Relaxed crystal structures

C2N2 (Pbca), relaxed in r2SCAN:
{"group": "Pbca", "cell": {"a": 6.269, "b": 7.117, "c": 6.301}, "sites": [["C", "8c", 0.0881, 0.0489, 0.033], ["N", "8c", 0.2369, 0.131, 0.0886]]}

C2N2 (P63/mmc), relaxed in r2SCAN:
{"group": "P6_3/mmc", "cell": {"a": 7.071, "c": 6.474}, "sites": [["C", "6h", 0.1057, 0.2114, 0.25], ["C", "6h", 0.2281, 0.4562, 0.25], ["N", "6h", 0.8884, 0.7768, 0.25], ["N", "6h", 0.4449, 0.8898, 0.25]]}

LiCN (Pnma), relaxed in r2SCAN:
{"group": "Pnma", "cell": {"a": 8.694, "b": 3.66, "c": 6.582}, "sites": [["Li", "4c", 0.1241, 0.25, 0.024], ["C", "4c", 0.3062, 0.25, 0.2387], ["N", "4c", 0.4052, 0.25, 0.3585]]}

CaB2C6 (Fmm2), relaxed in r2SCAN:
{"group": "Fmm2", "cell": {"a": 5.145, "b": 8.849, "c": 9.01}, "sites": [["Ca", "4a", 0, 0, 0], ["B", "8c", 0, 0.2422, 0.336], ["C", "8b", 0.25, 0.25, 0.0841], ["C", "8b", 0.25, 0.25, 0.4234], ["C", "8c", 0, 0.2483, 0.1648]]}

CaB2C6 (Cmmm), relaxed in r2SCAN:
{"group": "Cmmm", "cell": {"a": 5.163, "b": 9.005, "c": 4.454}, "sites": [["Ca", "2c", 0.5, 0, 0.5], ["B", "4i", 0, 0.3311, 0], ["C", "4i", 0, 0.1607, 0], ["C", "8p", 0.2413, 0.0811, 0]]}

CaB2C6 (P6/mmm), relaxed in r2SCAN:
{"group": "P6/mmm", "cell": {"a": 5.186, "c": 4.433}, "sites": [["Ca", "1b", 0, 0, 0.5], ["B", "2c", "1/3", "2/3", 0], ["C", "6l", 0.1621, 0.3242, 0]]}
